Relaxed structures: AlOCl

Sheets with different numbers of (010) layers were taken from layered AlOCl, stacked as in the bulk. Each sheet stands free in vacuum, and its atoms and in-plane lattice relaxed.

AlOCl (Pca21), relaxed in HSE06+D3 (VASP):
{"group": "Pca2_1", "cell": {"a": 5.52, "b": 8.414, "c": 4.937}, "sites": [["Al", "4a", 0.0892, 0.0944, 0.997], ["Cl", "4a", 0.0029, 0.6737, 0.4053], ["O", "4a", 0.1283, 0.0372, 0.3427]]}

AlOCl (Pca21), relaxed in rVV10 (our DFT code):
{"group": "Pca2_1", "cell": {"a": 5.541, "b": 8.124, "c": 4.98}, "sites": [["Al", "4a", 0.0874, 0.1, 0.9986], ["Cl", "4a", 0.008, 0.6586, 0.4018], ["O", "4a", 0.1278, 0.0408, 0.3446]]}

AlOCl (Pca21), relaxed in r2SCAN+D3(BJ) (our DFT code):
{"group": "Pca2_1", "cell": {"a": 5.495, "b": 8.185, "c": 4.92}, "sites": [["Al", "4a", 0.0886, 0.098, 0.0002], ["Cl", "4a", 0.0055, 0.665, 0.3977], ["O", "4a", 0.1269, 0.04, 0.3471]]}

AlOCl (Pca21), relaxed in r2SCAN+rVV10 (our DFT code):
{"group": "Pca2_1", "cell": {"a": 5.491, "b": 8.155, "c": 4.918}, "sites": [["Al", "4a", 0.0884, 0.0986, 0.001], ["Cl", "4a", 0.006, 0.6637, 0.3958], ["O", "4a", 0.1266, 0.0405, 0.3482]]}

A sheet of AlOCl (Pca21), 1 layer, relaxed in HSE06+D3 (VASP):
12
Lattice="4.9368 0 0 0 5.5212 0 0 0 18.5474" pbc="T T F"
Cl 0.46 2.773 6.522
Cl 2.928 5.509 6.522
Al 2.487 0.491 8.478
Al 0.018 2.269 8.478
O 0.781 0.71 8.963
O 3.249 2.05 8.963
O 0.781 3.471 9.585
O 3.249 4.811 9.585
Al 2.487 3.252 10.069
Al 0.018 5.03 10.069
Cl 0.46 0.012 12.025
Cl 2.928 2.748 12.025

A sheet of AlOCl (Pca21), 1 layer, relaxed in rVV10 (our DFT code):
12
Lattice="4.9782 0 0 0 5.5469 0 0 0 18.5474" pbc="T T F"
Cl 0.476 2.811 6.495
Cl 2.965 5.51 6.495
Al 2.502 0.484 8.461
Al 0.013 2.289 8.461
O 0.78 0.712 8.947
O 3.27 2.062 8.947
O 0.78 3.485 9.6
O 3.27 4.835 9.6
Al 2.502 3.258 10.086
Al 0.013 5.063 10.086
Cl 0.476 0.037 12.053
Cl 2.965 2.736 12.053

A sheet of AlOCl (Pca21), 1 layer, relaxed in r2SCAN+D3(BJ) (our DFT code):
12
Lattice="4.9198 0 0 0 5.5031 0 0 0 18.5474" pbc="T T F"
Cl 0.493 2.777 6.527
Cl 2.953 5.477 6.527
Al 2.464 0.487 8.473
Al 0.004 2.264 8.473
O 0.757 0.701 8.95
O 3.217 2.051 8.95
O 0.757 3.452 9.598
O 3.217 4.803 9.598
Al 2.464 3.239 10.075
Al 0.004 5.016 10.075
Cl 0.493 0.026 12.02
Cl 2.953 2.726 12.02

A sheet of AlOCl (Pca21), 1 layer, relaxed in r2SCAN+rVV10 (our DFT code):
12
Lattice="4.9163 0 0 0 5.5001 0 0 0 18.5474" pbc="T T F"
Cl 0.504 2.779 6.529
Cl 2.962 5.471 6.529
Al 2.457 0.487 8.471
Al 4.916 2.263 8.471
O 0.751 0.698 8.946
O 3.209 2.052 8.946
O 0.751 3.448 9.601
O 3.209 4.802 9.601
Al 2.457 3.237 10.076
Al 4.916 5.013 10.076
Cl 0.504 0.029 12.018
Cl 2.962 2.721 12.018

A sheet of AlOCl (Pca21), 2 layers, relaxed in HSE06+D3 (VASP):
24
Lattice="4.9403 0 0 0 5.5261 0 0 0 26.6713" pbc="T T F"
Cl 0.455 2.775 6.45
Cl 2.925 5.514 6.45
Al 2.487 0.494 8.405
Al 0.017 2.269 8.405
O 0.78 0.71 8.886
O 3.25 2.053 8.886
O 0.78 3.473 9.509
O 3.25 4.816 9.509
Al 2.487 3.257 9.989
Al 0.017 5.032 9.989
Cl 0.47 0.014 11.939
Cl 2.94 2.749 11.939
Cl 0.47 2.777 14.733
Cl 2.94 5.512 14.733
Al 2.487 0.494 16.682
Al 0.017 2.269 16.682
O 0.78 0.71 17.163
O 3.25 2.053 17.163
O 0.78 3.474 17.785
O 3.25 4.816 17.785
Al 2.487 3.257 18.266
Al 0.017 5.032 18.266
Cl 0.455 0.012 20.222
Cl 2.925 2.751 20.222

A sheet of AlOCl (Pca21), 2 layers, relaxed in rVV10 (our DFT code):
24
Lattice="4.9785 0 0 0 5.5422 0 0 0 26.6713" pbc="T T F"
Cl 0.478 2.812 6.472
Cl 2.967 5.501 6.472
Al 2.499 0.483 8.437
Al 0.01 2.288 8.437
O 0.777 0.71 8.921
O 3.266 2.061 8.921
O 0.777 3.481 9.58
O 3.266 4.833 9.58
Al 2.5 3.255 10.064
Al 0.01 5.059 10.064
Cl 0.487 0.041 12.028
Cl 2.976 2.73 12.028
Cl 0.487 2.812 14.643
Cl 2.976 5.501 14.643
Al 2.5 0.483 16.607
Al 0.01 2.288 16.607
O 0.777 0.71 17.091
O 3.266 2.062 17.091
O 0.777 3.481 17.75
O 3.266 4.832 17.75
Al 2.499 3.254 18.234
Al 0.01 5.059 18.234
Cl 0.478 0.041 20.199
Cl 2.967 2.73 20.199

A sheet of AlOCl (Pca21), 2 layers, relaxed in r2SCAN+D3(BJ) (our DFT code):
24
Lattice="4.92 0 0 0 5.4992 0 0 0 26.6713" pbc="T T F"
Cl 0.493 2.777 6.491
Cl 2.953 5.472 6.491
Al 2.461 0.487 8.436
Al 0.001 2.263 8.436
O 0.755 0.699 8.912
O 3.215 2.05 8.912
O 0.755 3.448 9.563
O 3.215 4.8 9.563
Al 2.462 3.237 10.039
Al 0.002 5.012 10.039
Cl 0.503 0.028 11.981
Cl 2.963 2.721 11.981
Cl 0.503 2.778 14.691
Cl 2.963 5.471 14.691
Al 2.462 0.487 16.632
Al 0.002 2.262 16.632
O 0.755 0.699 17.108
O 3.215 2.051 17.108
O 0.755 3.449 17.759
O 3.215 4.8 17.759
Al 2.461 3.237 18.235
Al 0.001 5.012 18.235
Cl 0.493 0.027 20.18
Cl 2.953 2.722 20.18

A sheet of AlOCl (Pca21), 2 layers, relaxed in r2SCAN+rVV10 (our DFT code):
24
Lattice="4.9157 0 0 0 5.4939 0 0 0 26.6713" pbc="T T F"
Cl 0.505 2.778 6.494
Cl 2.963 5.463 6.494
Al 2.455 0.485 8.435
Al 4.913 2.262 8.435
O 0.748 0.697 8.91
O 3.206 2.05 8.91
O 0.748 3.443 9.569
O 3.206 4.797 9.569
Al 2.455 3.232 10.044
Al 4.913 5.008 10.044
Cl 0.512 0.031 11.984
Cl 2.969 2.716 11.984
Cl 0.512 2.778 14.687
Cl 2.969 5.463 14.687
Al 2.455 0.485 16.628
Al 4.913 2.262 16.628
O 0.748 0.696 17.103
O 3.206 2.051 17.103
O 0.748 3.443 17.761
O 3.206 4.797 17.761
Al 2.455 3.232 18.236
Al 4.913 5.008 18.236
Cl 0.505 0.031 20.177
Cl 2.963 2.716 20.177
